Relaxed structures from a DFT study of an adatom of F on free-standing monolayer phosphorene

They can include metastable forms and reference structures, such as a clean host or a free molecule. Learned potentials proposed many of the starting structures, and made any amorphous part.

A slab (FP144, charge +1), relaxed in HSE06:
145
Lattice="19.7035 0 0 0 27.4992 0 0 0 18" pbc="T T F"
P 0 8.747 7.317
P 3.29 8.744 7.32
P 6.572 8.737 7.322
P 9.852 8.733 7.323
P 13.132 8.737 7.322
P 16.414 8.744 7.32
P 1.643 11.872 7.291
P 4.928 11.87 7.291
P 8.211 11.867 7.292
P 11.493 11.867 7.292
P 14.776 11.87 7.291
P 18.061 11.872 7.291
P 0 13.342 7.29
P 3.286 13.341 7.29
P 6.57 13.34 7.291
P 9.852 13.339 7.291
P 13.134 13.34 7.291
P 16.418 13.341 7.29
P 1.643 16.471 7.331
P 4.928 16.472 7.33
P 8.211 16.473 7.329
P 11.493 16.473 7.329
P 14.776 16.472 7.33
P 18.061 16.471 7.331
P 1.639 2.724 7.43
P 18.064 2.724 7.43
P 6.573 4.149 7.421
P 9.852 4.147 7.42
P 13.131 4.149 7.421
P 0 4.195 7.409
P 3.302 4.173 7.411
P 16.401 4.173 7.411
P 1.644 7.28 7.355
P 4.928 7.27 7.354
P 8.21 7.262 7.353
P 11.493 7.262 7.353
P 14.776 7.27 7.354
P 18.06 7.28 7.355
P 0 17.939 7.368
P 3.285 17.94 7.365
P 6.569 17.943 7.362
P 9.852 17.944 7.36
P 13.135 17.943 7.362
P 16.419 17.94 7.365
P 1.643 21.042 7.442
P 18.061 21.042 7.442
P 4.931 21.05 7.434
P 8.211 21.06 7.433
P 11.493 21.06 7.433
P 14.773 21.05 7.434
P 4.929 2.683 7.455
P 8.211 2.676 7.454
P 11.493 2.676 7.454
P 14.774 2.683 7.455
P 0 22.508 7.483
P 3.283 22.511 7.477
P 6.567 22.526 7.468
P 9.852 22.53 7.467
P 13.136 22.526 7.468
P 16.421 22.511 7.477
P 1.674 25.581 7.541
P 4.932 25.611 7.507
P 8.212 25.618 7.499
P 11.492 25.618 7.499
P 14.772 25.611 7.507
P 18.03 25.581 7.541
P 0 26.994 7.514
P 3.288 27.08 7.494
P 6.569 27.087 7.5
P 9.852 27.09 7.497
P 13.135 27.086 7.5
P 16.416 27.08 7.494
P 0 0.653 9.377
P 8.212 6.485 9.45
P 11.492 6.485 9.45
P 0 9.597 9.382
P 3.286 9.595 9.385
P 6.569 9.589 9.387
P 9.852 9.587 9.388
P 13.135 9.59 9.387
P 16.418 9.595 9.385
P 1.643 11.062 9.373
P 4.929 11.06 9.374
P 8.211 11.056 9.374
P 11.492 11.056 9.374
P 14.775 11.06 9.374
P 18.06 11.062 9.373
P 0 14.147 9.374
P 3.286 14.147 9.374
P 6.57 14.148 9.374
P 9.852 14.148 9.374
P 13.134 14.148 9.374
P 16.418 14.147 9.374
P 1.643 15.613 9.394
P 4.928 15.615 9.393
P 8.211 15.616 9.392
P 11.493 15.616 9.392
P 14.776 15.615 9.393
P 18.061 15.613 9.393
P 0 5.046 9.471
P 3.285 5.034 9.471
P 6.569 5.017 9.481
P 9.852 5.013 9.481
P 13.134 5.017 9.481
P 16.419 5.034 9.471
P 1.647 6.508 9.451
P 4.934 6.494 9.45
P 14.77 6.494 9.45
P 18.057 6.508 9.451
P 0 18.706 9.467
P 3.289 18.71 9.463
P 6.572 18.717 9.458
P 9.852 18.72 9.457
P 13.132 18.716 9.458
P 16.415 18.71 9.463
P 1.643 20.174 9.499
P 4.928 20.182 9.492
P 8.211 20.189 9.491
P 11.493 20.189 9.491
P 14.775 20.182 9.492
P 18.061 20.174 9.499
P 3.306 0.416 9.566
P 6.574 0.423 9.574
P 9.852 0.423 9.571
P 13.13 0.423 9.574
P 16.398 0.416 9.566
P 4.937 1.903 9.553
P 8.213 1.899 9.551
P 11.491 1.899 9.551
P 14.767 1.903 9.553
P 1.728 1.978 9.556
P 17.976 1.978 9.555
P 0 23.279 9.581
P 3.303 23.282 9.575
P 6.574 23.313 9.561
P 9.852 23.316 9.56
P 13.13 23.313 9.561
P 16.401 23.282 9.575
P 1.654 24.739 9.61
P 18.05 24.739 9.61
P 4.926 24.776 9.583
P 8.211 24.789 9.575
P 11.492 24.789 9.575
P 14.778 24.776 9.583
F 0 27.327 10.71

A slab (FP144, net moment 1 μB), relaxed in HSE06:
145
Lattice="19.7035 0 0 0 27.4992 0 0 0 18" pbc="T T F"
P 1.638 25.626 7.044
P 18.066 25.626 7.043
P 0 27.066 7.023
P 1.63 2.652 7.137
P 4.928 2.683 7.09
P 8.209 2.697 7.068
P 11.494 2.697 7.065
P 14.776 2.683 7.086
P 18.075 2.652 7.135
P 0.001 4.13 7.102
P 3.271 4.134 7.098
P 16.433 4.134 7.094
P 6.562 4.161 7.072
P 9.851 4.166 7.062
P 13.142 4.161 7.068
P 1.642 7.27 7.077
P 4.923 7.276 7.063
P 8.208 7.279 7.057
P 11.495 7.279 7.054
P 14.78 7.276 7.059
P 18.063 7.27 7.074
P 0.001 8.74 7.069
P 3.28 8.743 7.067
P 6.565 8.747 7.058
P 9.851 8.749 7.054
P 13.139 8.747 7.055
P 16.424 8.743 7.064
P 1.642 11.872 7.078
P 4.924 11.872 7.073
P 8.208 11.873 7.067
P 11.494 11.873 7.065
P 14.78 11.872 7.069
P 18.063 11.872 7.076
P 0.001 13.341 7.086
P 3.282 13.342 7.085
P 6.566 13.342 7.079
P 9.851 13.342 7.075
P 13.137 13.342 7.076
P 16.422 13.342 7.082
P 1.641 16.461 7.108
P 4.923 16.46 7.104
P 8.208 16.46 7.098
P 11.495 16.46 7.096
P 14.78 16.46 7.1
P 18.063 16.461 7.106
P 0.001 17.93 7.116
P 3.282 17.93 7.115
P 6.565 17.929 7.108
P 9.851 17.928 7.104
P 13.138 17.929 7.105
P 16.422 17.93 7.111
P 1.639 21.046 7.115
P 4.919 21.04 7.115
P 8.207 21.034 7.105
P 11.496 21.034 7.103
P 14.785 21.04 7.111
P 18.065 21.046 7.113
P 0 22.515 7.116
P 3.281 22.512 7.111
P 6.565 22.504 7.102
P 9.851 22.5 7.097
P 13.138 22.504 7.098
P 16.423 22.512 7.107
P 4.922 25.625 7.079
P 8.209 25.61 7.078
P 11.493 25.61 7.076
P 14.781 25.625 7.075
P 3.281 27.098 7.078
P 6.572 27.085 7.075
P 9.851 27.079 7.07
P 13.131 27.084 7.072
P 16.423 27.097 7.074
P 9.852 0.408 9.145
P 8.215 1.876 9.146
P 11.49 1.876 9.144
P 6.57 4.991 9.145
P 9.852 4.992 9.137
P 13.134 4.99 9.141
P 4.927 6.458 9.142
P 8.211 6.461 9.135
P 11.494 6.461 9.133
P 14.777 6.458 9.138
P 0 9.568 9.145
P 3.285 9.569 9.143
P 6.569 9.569 9.136
P 9.852 9.569 9.132
P 13.136 9.568 9.133
P 16.418 9.569 9.14
P 1.642 11.037 9.149
P 4.927 11.037 9.145
P 8.211 11.037 9.139
P 11.494 11.037 9.137
P 14.777 11.037 9.141
P 18.061 11.037 9.147
P 1.635 24.837 9.141
P 18.067 24.836 9.14
P 3.3 0.39 9.169
P 6.583 0.399 9.154
P 13.121 0.399 9.151
P 16.403 0.39 9.164
P 1.69 1.895 9.235
P 4.94 1.861 9.166
P 14.764 1.861 9.163
P 18.013 1.895 9.233
P 0 4.986 9.164
P 3.288 4.987 9.162
P 16.416 4.986 9.158
P 1.643 6.453 9.156
P 18.06 6.453 9.154
P 0 14.154 9.168
P 3.284 14.154 9.167
P 6.569 14.154 9.161
P 9.852 14.154 9.157
P 13.135 14.154 9.158
P 16.419 14.154 9.164
P 1.642 15.623 9.178
P 4.927 15.623 9.175
P 8.211 15.623 9.169
P 11.494 15.623 9.167
P 14.777 15.623 9.171
P 18.061 15.623 9.177
P 6.567 18.748 9.187
P 9.852 18.747 9.183
P 13.137 18.748 9.184
P 0 18.752 9.194
P 3.283 18.751 9.193
P 16.42 18.75 9.19
P 1.641 20.221 9.192
P 4.926 20.219 9.192
P 8.21 20.217 9.184
P 11.494 20.217 9.182
P 14.778 20.219 9.188
P 18.061 20.221 9.191
P 6.564 23.339 9.172
P 9.852 23.332 9.169
P 13.14 23.339 9.169
P 0 23.367 9.187
P 3.273 23.36 9.18
P 16.429 23.359 9.176
P 4.928 24.815 9.161
P 8.211 24.803 9.161
P 11.493 24.802 9.159
P 14.776 24.815 9.157
P -0.001 0.447 9.342
F -0.001 0.372 10.977

A slab (FP144, net moment 1 μB), relaxed in HSE06:
145
Lattice="19.7035 0 0 0 27.4992 0 0 0 18" pbc="T T F"
P 18.061 2.839 7.48
P 1.627 2.734 7.616
P 4.923 2.717 7.587
P 8.21 2.716 7.587
P 11.497 2.717 7.588
P 14.793 2.735 7.617
P 3.281 4.188 7.609
P 6.568 4.186 7.587
P 9.852 4.186 7.587
P 13.138 4.189 7.61
P 0.03 4.26 7.626
P 16.389 4.262 7.627
P 1.646 7.318 7.607
P 4.925 7.308 7.601
P 8.21 7.305 7.598
P 11.495 7.308 7.602
P 14.774 7.318 7.609
P 18.061 7.313 7.623
P 0 8.784 7.616
P 3.29 8.785 7.608
P 6.569 8.775 7.607
P 9.851 8.775 7.607
P 13.13 8.786 7.61
P 16.42 8.784 7.617
P 1.643 11.884 7.626
P 4.927 11.885 7.624
P 8.21 11.884 7.623
P 11.493 11.885 7.625
P 14.777 11.884 7.627
P 18.062 11.884 7.629
P 0 13.352 7.634
P 3.285 13.353 7.632
P 6.569 13.354 7.631
P 9.851 13.354 7.631
P 13.135 13.353 7.633
P 16.42 13.352 7.634
P 8.21 16.449 7.641
P 1.642 16.452 7.643
P 4.926 16.451 7.642
P 11.494 16.451 7.642
P 14.778 16.452 7.643
P 18.062 16.453 7.644
P 0.001 17.921 7.646
P 3.285 17.92 7.644
P 6.569 17.918 7.643
P 9.851 17.918 7.643
P 13.135 17.92 7.645
P 16.42 17.921 7.647
P 1.644 21.02 7.644
P 4.93 21.014 7.641
P 8.21 21.019 7.642
P 11.49 21.014 7.641
P 14.776 21.02 7.644
P 18.062 21.019 7.645
P 0 22.488 7.646
P 3.291 22.484 7.641
P 6.569 22.487 7.635
P 9.852 22.487 7.635
P 13.13 22.484 7.642
P 16.42 22.488 7.647
P 1.662 25.567 7.606
P 4.928 25.603 7.621
P 8.21 25.599 7.612
P 11.492 25.603 7.621
P 14.758 25.568 7.607
P 3.282 27.062 7.606
P 6.57 27.069 7.604
P 9.85 27.07 7.604
P 13.138 27.062 7.607
P 18.062 25.591 7.673
P 0.006 27.051 7.654
P 16.415 27.051 7.653
P 18.063 1.527 9.266
P 0.125 0.332 9.743
P 16.296 0.333 9.742
P 3.298 0.418 9.675
P 6.579 0.417 9.67
P 9.841 0.417 9.67
P 13.122 0.418 9.675
P 1.669 1.889 9.696
P 4.941 1.883 9.658
P 8.21 1.89 9.664
P 11.479 1.883 9.659
P 14.75 1.89 9.696
P 3.285 5.019 9.684
P 6.569 5.004 9.666
P 9.851 5.004 9.667
P 13.134 5.019 9.686
P 0.011 5.05 9.71
P 16.409 5.051 9.711
P 1.66 6.508 9.687
P 4.933 6.479 9.676
P 8.21 6.472 9.671
P 11.486 6.479 9.677
P 14.76 6.509 9.689
P 18.062 6.515 9.708
P 0.002 9.593 9.697
P 3.288 9.591 9.691
P 6.569 9.586 9.689
P 9.851 9.586 9.69
P 13.132 9.591 9.693
P 16.418 9.593 9.698
P 1.646 11.059 9.701
P 4.93 11.058 9.699
P 8.21 11.054 9.696
P 11.489 11.058 9.699
P 14.774 11.06 9.702
P 18.062 11.061 9.705
P 0.001 14.162 9.716
P 3.285 14.161 9.714
P 6.568 14.161 9.714
P 9.852 14.161 9.714
P 13.135 14.161 9.715
P 16.42 14.162 9.716
P 1.643 15.63 9.72
P 4.927 15.63 9.719
P 8.21 15.63 9.718
P 11.493 15.63 9.719
P 14.777 15.63 9.72
P 18.062 15.63 9.72
P 0.002 18.736 9.725
P 3.286 18.735 9.723
P 6.57 18.733 9.723
P 9.85 18.733 9.723
P 13.134 18.735 9.724
P 16.419 18.736 9.726
P 1.645 20.205 9.723
P 4.929 20.203 9.721
P 8.21 20.204 9.722
P 11.491 20.203 9.722
P 14.776 20.205 9.723
P 18.062 20.204 9.723
P 0.014 23.301 9.724
P 3.299 23.302 9.718
P 6.571 23.32 9.707
P 9.849 23.321 9.707
P 13.122 23.302 9.718
P 16.407 23.301 9.725
P 1.657 24.771 9.689
P 4.929 24.786 9.703
P 8.21 24.791 9.695
P 11.492 24.787 9.703
P 14.764 24.772 9.69
P 18.062 24.759 9.736
F 18.064 2.528 10.52

A slab (FP144, charge -1), relaxed in r2SCAN+rVV10:
145
Lattice="19.7268 0 0 0 27.5215 0 0 0 18" pbc="T T F"
P 0 8.728 6.948
P 3.282 8.733 6.947
P 6.572 8.746 6.947
P 13.156 8.746 6.945
P 16.446 8.733 6.946
P 9.863 8.75 6.947
P 1.643 11.876 6.917
P 4.93 11.877 6.918
P 8.219 11.879 6.92
P 11.509 11.879 6.92
P 14.798 11.878 6.917
P 18.085 11.876 6.915
P 0.001 13.349 6.908
P 3.286 13.348 6.911
P 6.573 13.349 6.915
P 9.864 13.349 6.917
P 13.154 13.348 6.914
P 16.442 13.348 6.909
P 1.641 16.484 6.921
P 4.926 16.483 6.922
P 8.217 16.479 6.923
P 11.51 16.479 6.922
P 14.801 16.483 6.921
P 18.086 16.484 6.921
P 6.572 17.95 6.928
P 9.863 17.946 6.93
P 13.155 17.95 6.927
P 0 17.956 6.913
P 3.284 17.955 6.921
P 16.444 17.954 6.92
P 0 22.567 6.936
P 0 27.167 6.902
P 4.935 2.684 7.023
P 8.219 2.704 7.004
P 11.507 2.703 7.004
P 14.792 2.683 7.022
P 0 4.093 7.035
P 3.268 4.122 7.023
P 16.459 4.121 7.022
P 6.568 4.164 7.005
P 9.863 4.171 6.999
P 13.159 4.163 7.003
P 1.643 7.256 6.971
P 4.931 7.27 6.963
P 8.219 7.281 6.964
P 11.508 7.281 6.962
P 14.796 7.27 6.961
P 18.085 7.256 6.971
P 1.634 21.091 6.953
P 4.916 21.081 6.958
P 8.215 21.066 6.957
P 11.511 21.066 6.955
P 14.811 21.081 6.956
P 18.093 21.091 6.952
P 6.571 22.537 6.97
P 9.863 22.531 6.969
P 13.155 22.537 6.969
P 3.278 22.558 6.956
P 16.449 22.558 6.954
P 8.216 25.639 6.998
P 11.51 25.64 6.996
P 1.596 25.684 6.98
P 4.918 25.654 7.002
P 14.809 25.655 7
P 18.131 25.684 6.98
P 3.269 27.118 7.016
P 6.574 27.109 7.009
P 9.863 27.104 7.002
P 13.152 27.109 7.007
P 16.457 27.118 7.015
P 1.635 2.62 7.089
P 18.092 2.619 7.089
P 0 9.588 9.022
P 3.286 9.589 9.024
P 6.573 9.594 9.025
P 9.864 9.597 9.026
P 13.154 9.594 9.024
P 16.442 9.59 9.023
P 1.642 11.058 9.01
P 4.927 11.061 9.011
P 8.218 11.064 9.012
P 11.51 11.064 9.012
P 14.8 11.061 9.01
P 18.085 11.058 9.008
P 0 14.177 8.998
P 3.284 14.177 9
P 6.572 14.177 9.002
P 9.864 14.177 9.004
P 13.156 14.177 9.002
P 16.443 14.177 8.998
P 1.642 15.648 9.009
P 4.928 15.646 9.007
P 8.218 15.644 9.008
P 11.51 15.644 9.007
P 14.8 15.646 9.006
P 18.085 15.648 9.009
P 0 18.772 9.014
P 3.277 18.769 9.018
P 6.567 18.762 9.022
P 9.864 18.756 9.023
P 13.16 18.762 9.02
P 16.449 18.77 9.017
P 1.639 20.244 9.045
P 4.924 20.234 9.038
P 8.217 20.225 9.036
P 11.51 20.225 9.035
P 14.803 20.234 9.036
P 18.088 20.244 9.044
P 3.296 0.393 9.117
P 6.588 0.403 9.097
P 9.863 0.41 9.089
P 13.138 0.402 9.096
P 16.43 0.393 9.116
P 4.942 1.861 9.11
P 8.223 1.877 9.091
P 11.504 1.877 9.09
P 14.784 1.86 9.109
P 0 4.981 9.098
P 3.292 4.992 9.092
P 6.577 5.009 9.083
P 9.864 5.014 9.079
P 13.15 5.009 9.081
P 16.435 4.992 9.091
P 1.642 6.455 9.071
P 4.927 6.472 9.061
P 8.218 6.481 9.062
P 11.509 6.482 9.061
P 14.8 6.472 9.059
P 18.085 6.455 9.071
P 6.566 23.339 9.065
P 9.864 23.334 9.065
P 13.16 23.34 9.063
P 0 23.373 9.063
P 3.259 23.368 9.059
P 16.467 23.368 9.057
P 4.924 24.812 9.078
P 8.218 24.802 9.08
P 11.509 24.802 9.077
P 14.802 24.812 9.076
P 18.099 24.85 9.102
P 1.627 24.85 9.102
P 1.674 1.877 9.192
P 18.052 1.876 9.193
P 0 0.391 9.427
F 0 0.647 11.098

A slab (FP144, charge -1), relaxed in r2SCAN+rVV10:
145
Lattice="19.7268 0 0 0 27.5215 0 0 0 18" pbc="T T F"
P 1.639 11.871 7.147
P 4.926 11.874 7.145
P 8.215 11.876 7.146
P 11.506 11.873 7.141
P 14.794 11.869 7.142
P 18.08 11.868 7.146
P 3.282 13.343 7.139
P 6.571 13.345 7.14
P 9.862 13.344 7.14
P 13.152 13.342 7.139
P 16.438 13.34 7.14
P 19.722 13.341 7.14
P 14.73 2.783 7.244
P 13.096 4.288 7.211
P 1.626 7.267 7.236
P 4.916 7.285 7.224
P 8.201 7.302 7.205
P 11.48 7.303 7.197
P 14.786 7.275 7.212
P 18.073 7.26 7.238
P 3.265 8.744 7.198
P 16.436 8.739 7.196
P 19.71 8.736 7.205
P 6.553 8.764 7.189
P 9.84 8.78 7.179
P 13.144 8.752 7.18
P 1.653 16.468 7.155
P 4.948 16.463 7.156
P 8.233 16.469 7.162
P 11.517 16.472 7.164
P 14.802 16.474 7.164
P 18.088 16.47 7.158
P 0.009 17.939 7.179
P 3.305 17.933 7.177
P 6.59 17.938 7.186
P 9.875 17.943 7.192
P 13.158 17.945 7.194
P 16.447 17.944 7.189
P 8.202 2.702 7.332
P 11.501 2.758 7.284
P 3.26 4.148 7.339
P 6.546 4.157 7.308
P 9.829 4.188 7.275
P 16.459 4.155 7.338
P 1.685 21.034 7.258
P 4.965 21.071 7.286
P 8.248 21.085 7.301
P 11.529 21.09 7.311
P 14.805 21.073 7.305
P 18.091 21.057 7.292
P 0.035 22.503 7.317
P 3.311 22.527 7.334
P 6.601 22.547 7.349
P 1.629 2.665 7.432
P 4.91 2.684 7.377
P 19.67 4.082 7.406
P 16.454 22.539 7.367
P 9.887 22.557 7.366
P 13.175 22.556 7.388
P 8.245 25.642 7.434
P 6.585 27.1 7.435
P 9.905 27.098 7.424
P 18.026 2.606 7.543
P 4.929 25.641 7.457
P 11.564 25.643 7.478
P 3.272 27.095 7.516
P 13.204 27.116 7.529
P 1.619 25.642 7.553
P 14.868 25.679 7.633
P 18.076 25.642 7.711
P 19.709 27.104 7.656
P 16.481 27.138 7.919
P 1.633 11.074 9.247
P 4.919 11.077 9.244
P 8.208 11.083 9.245
P 11.503 11.072 9.238
P 14.787 11.068 9.241
P 18.073 11.069 9.246
P 0.003 14.161 9.23
P 3.29 14.161 9.229
P 6.579 14.158 9.231
P 9.868 14.156 9.232
P 13.156 14.156 9.232
P 16.443 14.159 9.232
P 1.647 15.629 9.238
P 4.937 15.626 9.238
P 8.225 15.623 9.242
P 11.512 15.623 9.243
P 14.799 15.625 9.243
P 18.086 15.628 9.24
P 14.817 2.058 9.316
P 13.118 5.049 9.317
P 9.845 5.06 9.343
P 1.625 6.508 9.349
P 4.919 6.516 9.332
P 8.202 6.524 9.311
P 11.484 6.531 9.301
P 14.768 6.512 9.324
P 3.276 9.608 9.27
P 6.565 9.613 9.266
P 9.85 9.613 9.26
P 13.143 9.6 9.261
P 16.43 9.599 9.271
P 19.718 9.604 9.276
P 0.019 18.701 9.291
P 3.311 18.697 9.287
P 6.594 18.707 9.296
P 9.878 18.709 9.303
P 13.162 18.706 9.306
P 16.454 18.704 9.303
P 1.669 20.162 9.327
P 4.95 20.17 9.342
P 8.234 1.928 9.439
P 11.52 1.992 9.405
P 3.276 5.049 9.393
P 16.402 5.035 9.404
P 19.707 5.041 9.434
P 6.565 5.052 9.366
P 18.055 6.501 9.355
P 8.235 20.176 9.353
P 11.521 20.176 9.362
P 14.809 20.17 9.36
P 18.102 20.168 9.354
P 6.602 0.45 9.501
P 9.906 0.497 9.469
P 13.207 0.599 9.526
P 4.957 1.917 9.49
P 0.071 23.141 9.458
P 16.449 23.196 9.514
P 3.329 23.256 9.462
P 6.606 23.304 9.465
P 9.879 23.313 9.483
P 13.151 23.265 9.522
P 4.947 24.754 9.516
P 8.239 24.787 9.508
P 11.533 24.773 9.547
P 3.312 0.456 9.58
P 1.688 1.952 9.551
P 1.655 24.68 9.581
P 14.822 24.704 9.645
P 0.048 0.506 9.704
P 18.079 1.943 9.704
P 18.161 24.568 9.682
P 16.444 0.424 10.029
F 17.493 26.894 10.861

A slab (FP144, charge -1), relaxed in HSE06:
145
Lattice="19.7035 0 0 0 27.4992 0 0 0 18" pbc="T T F"
P 6.562 8.737 6.945
P 9.852 8.742 6.944
P 13.141 8.738 6.946
P 1.64 11.854 6.923
P 4.923 11.857 6.92
P 8.208 11.858 6.918
P 11.495 11.858 6.919
P 14.781 11.856 6.921
P 18.063 11.854 6.923
P 0 13.325 6.911
P 3.281 13.325 6.91
P 6.565 13.326 6.909
P 9.852 13.327 6.908
P 13.139 13.326 6.909
P 16.423 13.325 6.91
P 8.207 16.45 6.894
P 11.496 16.45 6.894
P 1.639 16.456 6.898
P 4.92 16.454 6.896
P 14.783 16.454 6.896
P 18.064 16.456 6.898
P 0 17.928 6.886
P 3.28 17.926 6.889
P 6.565 17.92 6.89
P 9.852 17.917 6.89
P 13.138 17.92 6.89
P 16.423 17.926 6.89
P 8.206 21.038 6.898
P 11.498 21.038 6.898
P 1.633 21.063 6.903
P 4.912 21.052 6.902
P 14.791 21.052 6.903
P 18.07 21.063 6.903
P 0 22.54 6.889
P 3.276 22.53 6.902
P 6.564 22.509 6.908
P 9.852 22.503 6.905
P 13.139 22.509 6.908
P 16.427 22.53 6.903
P 8.205 25.62 6.94
P 11.498 25.62 6.94
P 1.586 25.676 6.945
P 18.117 25.676 6.945
P 0 27.172 6.931
P 4.927 2.682 7.002
P 8.209 2.702 6.976
P 11.495 2.702 6.976
P 14.776 2.682 7.003
P 0 4.091 7.027
P 3.26 4.118 7.013
P 16.443 4.118 7.013
P 6.559 4.161 6.986
P 9.852 4.169 6.978
P 13.145 4.161 6.986
P 1.64 7.248 6.975
P 18.063 7.248 6.975
P 4.924 7.263 6.96
P 8.209 7.273 6.955
P 11.495 7.274 6.956
P 14.779 7.263 6.96
P 0 8.718 6.958
P 3.276 8.724 6.953
P 16.428 8.724 6.953
P 4.908 25.637 6.955
P 14.796 25.637 6.955
P 3.262 27.101 6.984
P 6.564 27.089 6.963
P 9.852 27.084 6.952
P 13.139 27.089 6.964
P 16.441 27.101 6.984
P 1.631 2.617 7.076
P 18.072 2.617 7.077
P 6.582 0.391 9.045
P 9.852 0.398 9.032
P 13.121 0.391 9.046
P 8.214 1.864 9.046
P 11.489 1.864 9.046
P 9.852 5.001 9.05
P 4.922 6.459 9.043
P 8.209 6.468 9.038
P 11.494 6.468 9.039
P 14.781 6.459 9.043
P 0 9.574 9.023
P 3.283 9.575 9.019
P 6.566 9.58 9.014
P 9.852 9.582 9.013
P 13.137 9.58 9.014
P 16.421 9.575 9.019
P 1.641 11.044 9.006
P 4.923 11.046 9.002
P 8.208 11.049 9
P 11.495 11.049 9
P 14.78 11.046 9.003
P 18.063 11.044 9.006
P 0 14.166 8.981
P 3.281 14.166 8.981
P 6.565 14.164 8.979
P 9.852 14.164 8.979
P 13.138 14.164 8.979
P 16.422 14.166 8.981
P 1.641 15.636 8.978
P 4.924 15.634 8.974
P 8.208 15.632 8.972
P 11.495 15.632 8.972
P 14.78 15.634 8.975
P 18.063 15.636 8.978
P 6.562 18.745 8.965
P 9.852 18.74 8.965
P 13.142 18.745 8.966
P 0 18.756 8.966
P 3.276 18.753 8.967
P 16.427 18.753 8.967
P 1.639 20.226 8.982
P 4.922 20.217 8.974
P 8.209 20.207 8.97
P 11.495 20.207 8.97
P 14.781 20.216 8.974
P 18.064 20.226 8.982
P 0 23.343 8.995
P 3.261 23.335 8.991
P 6.562 23.312 8.99
P 9.852 23.307 8.987
P 13.141 23.312 8.99
P 16.442 23.335 8.991
P 1.632 24.816 9.036
P 4.921 24.781 9.014
P 8.209 24.774 9.005
P 11.494 24.774 9.005
P 14.782 24.781 9.014
P 18.071 24.816 9.036
P 3.294 0.388 9.077
P 16.409 0.388 9.078
P 4.94 1.85 9.073
P 14.763 1.85 9.073
P 0 4.969 9.082
P 3.29 4.979 9.074
P 6.57 4.997 9.056
P 13.133 4.997 9.056
P 16.413 4.98 9.074
P 1.641 6.441 9.059
P 18.063 6.441 9.06
P 1.684 1.882 9.172
P 18.02 1.882 9.173
P 0.001 0.425 9.46
F 0.002 0.762 11.114

A slab (FP144, charge -1), relaxed in HSE06:
145
Lattice="19.7035 0 0 0 27.4992 0 0 0 18" pbc="T T F"
P 4.909 7.274 7.139
P 8.192 7.291 7.119
P 11.468 7.29 7.113
P 14.769 7.262 7.135
P 3.26 8.733 7.11
P 13.13 8.74 7.094
P 16.417 8.726 7.112
P 19.686 8.725 7.12
P 6.545 8.753 7.098
P 9.831 8.768 7.09
P 1.637 11.876 7.08
P 4.921 11.88 7.076
P 8.206 11.881 7.075
P 11.493 11.878 7.072
P 14.777 11.874 7.076
P 18.059 11.873 7.081
P 3.278 13.349 7.092
P 9.851 13.349 7.091
P 13.137 13.347 7.093
P 16.419 13.345 7.095
P 19.699 13.346 7.095
P 6.564 13.351 7.091
P 14.714 2.76 7.228
P 9.819 4.164 7.231
P 13.083 4.263 7.168
P 18.052 7.247 7.161
P 1.623 7.256 7.154
P 1.652 16.475 7.171
P 4.942 16.471 7.17
P 8.224 16.476 7.175
P 11.504 16.479 7.178
P 14.785 16.481 7.179
P 18.068 16.478 7.174
P 0.009 17.945 7.224
P 3.3 17.939 7.221
P 6.582 17.943 7.227
P 9.863 17.948 7.233
P 13.144 17.95 7.236
P 16.428 17.949 7.233
P 8.194 2.68 7.318
P 11.49 2.735 7.272
P 3.255 4.122 7.297
P 6.539 4.133 7.264
P 16.444 4.129 7.298
P 1.681 21.024 7.346
P 1.628 2.64 7.424
P 4.905 2.661 7.364
P 19.643 4.05 7.371
P 18.07 21.045 7.378
P 4.958 21.058 7.369
P 8.239 21.07 7.382
P 11.517 21.075 7.392
P 14.789 21.061 7.39
P 0.034 22.49 7.414
P 3.307 22.512 7.426
P 6.594 22.531 7.437
P 18.001 2.578 7.542
P 9.877 22.54 7.453
P 13.16 22.54 7.478
P 16.435 22.525 7.462
P 4.925 25.606 7.534
P 8.24 25.608 7.51
P 6.58 27.063 7.49
P 9.898 27.062 7.482
P 1.619 25.608 7.634
P 11.557 25.612 7.559
P 3.27 27.059 7.574
P 13.194 27.086 7.594
P 14.856 25.654 7.718
P 19.687 27.07 7.717
P 18.054 25.612 7.797
P 16.466 27.114 7.997
P 11.489 11.056 9.148
P 4.913 6.524 9.241
P 8.193 6.532 9.219
P 11.472 6.537 9.212
P 14.75 6.516 9.241
P 3.273 9.593 9.171
P 6.557 9.599 9.164
P 9.839 9.598 9.16
P 13.127 9.585 9.162
P 16.411 9.585 9.175
P 19.695 9.589 9.18
P 1.632 11.058 9.158
P 4.914 11.061 9.153
P 8.199 11.066 9.152
P 14.77 11.051 9.153
P 18.052 11.053 9.159
P 0.003 14.129 9.187
P 3.287 14.129 9.185
P 6.571 14.126 9.185
P 9.857 14.124 9.186
P 13.14 14.125 9.187
P 16.423 14.127 9.189
P 1.646 15.595 9.222
P 4.931 15.593 9.222
P 8.215 15.59 9.225
P 11.499 15.59 9.226
P 14.781 15.592 9.227
P 18.065 15.594 9.225
P 14.807 2.09 9.309
P 16.383 5.041 9.337
P 3.273 5.059 9.323
P 6.557 5.063 9.294
P 9.833 5.07 9.272
P 13.101 5.055 9.25
P 1.622 6.513 9.26
P 18.033 6.506 9.27
P 0.02 18.67 9.336
P 3.307 18.667 9.331
P 6.587 18.676 9.338
P 9.867 18.678 9.345
P 13.147 18.675 9.349
P 16.435 18.673 9.347
P 8.226 1.953 9.43
P 11.508 2.021 9.397
P 19.684 5.049 9.368
P 1.667 20.132 9.393
P 4.945 20.139 9.404
P 8.226 20.145 9.414
P 11.508 20.144 9.422
P 14.792 20.138 9.423
P 18.081 20.136 9.418
P 6.598 0.476 9.525
P 9.897 0.525 9.494
P 4.955 1.941 9.481
P 1.692 1.977 9.547
P 0.072 23.124 9.544
P 3.328 23.238 9.542
P 6.6 23.286 9.54
P 3.313 0.482 9.607
P 13.197 0.636 9.556
P 13.134 23.244 9.599
P 16.429 23.178 9.597
P 9.869 23.294 9.558
P 4.944 24.736 9.589
P 8.231 24.768 9.579
P 11.52 24.754 9.621
P 0.054 0.535 9.734
P 18.06 1.968 9.707
P 1.656 24.663 9.658
P 14.802 24.683 9.721
P 18.138 24.555 9.764
P 16.434 0.454 10.084
F 17.47 26.926 10.928
